Relaxed point defects in Pd8Cu2In (C2/m)

Each is one defect in a periodic cell, named by the atoms that it adds and removes. Nearby atoms may have rearranged, and its site needn't be the most stable one. Unless it was free, the lattice is the bulk crystal's, which may come from another functional.

One interstitial Ne atom (Cu12In6NePd48), relaxed in r2SCAN with the lattice free:
67
Lattice="-5.1557 -5.9647 -5.9002 5.1557 -5.9646 5.9003 -14.0082 0 0.1052" pbc="T T T"
Pd -7.931 -6.025 -5.409
Pd -10.575 -6.036 -4.701
Pd -13.349 -5.996 -4.228
Cu -9.044 -4.197 -3.752
Cu -9.037 -7.967 -3.712
Cu -16 -6.025 -3.663
Pd -4.644 -6.044 -3.166
Pd -11.677 -7.967 -3.112
Pd -11.651 -4.043 -3.1
Pd -7.51 -6.044 -2.685
Pd -14.485 -7.967 -2.634
Pd -14.511 -4.043 -2.646
Cu -3.117 -7.967 -2.139
Cu -10.162 -6.025 -2.083
Cu -3.11 -4.197 -2.099
Pd -12.813 -9.938 -1.518
Pd -5.8 -7.967 -1.548
Pd -12.813 -5.996 -1.518
Pd -5.795 -4.136 -1.55
Pd -12.991 -2.002 -1.516
Pd -1.579 -9.898 -1.15
Pd -1.579 -6.036 -1.15
Pd -1.722 -2.002 -1.237
Pd -8.64 -7.967 -1.09
Pd -8.649 -4.062 -1.118
Pd -4.353 -2.002 -0.468
Pd -4.223 -9.909 -0.442
Pd -11.275 -7.967 -0.406
Pd -4.223 -6.025 -0.442
Pd -11.3 -4.002 -0.404
In -0.027 -3.974 -0.022
In -7.066 -2.002 -0.041
In -0.027 -0.031 -0.022
In -6.971 -9.939 0.071
In 0.068 -7.967 0.09
In -6.971 -5.995 0.071
Pd -2.645 -7.967 0.517
Pd -2.775 -3.945 0.491
Pd -9.706 -9.967 0.558
Pd -9.706 -5.967 0.558
Pd -9.731 -2.002 0.56
Pd -5.42 -3.933 1.199
Pd -12.367 -2.002 1.245
Pd -12.357 -10.026 1.272
Pd -5.276 -7.967 1.287
Pd -12.357 -5.908 1.272
Pd -1.203 -10.101 1.599
Pd -1.203 -5.833 1.599
Pd -1.198 -2.002 1.598
Pd -8.016 -7.967 1.67
Pd -8.193 -3.973 1.672
Cu -10.457 -7.967 2.076
Cu -3.889 -5.772 2.148
Cu -10.845 -3.945 2.237
Pd 0.512 -3.925 2.734
Pd 1.342 -7.967 2.813
Pd -6.495 -5.926 2.801
Ne -0.921 -7.967 2.975
Pd -3.185 -7.967 3.137
Pd -2.355 -3.925 3.215
Pd -9.355 -5.926 3.254
Cu 2.046 -5.772 3.801
Cu -5.006 -3.945 3.817
Cu -5.393 -7.967 3.978
Pd -0.639 -5.833 4.351
Pd -3.494 -5.908 4.783
Pd -6.144 -5.967 5.496
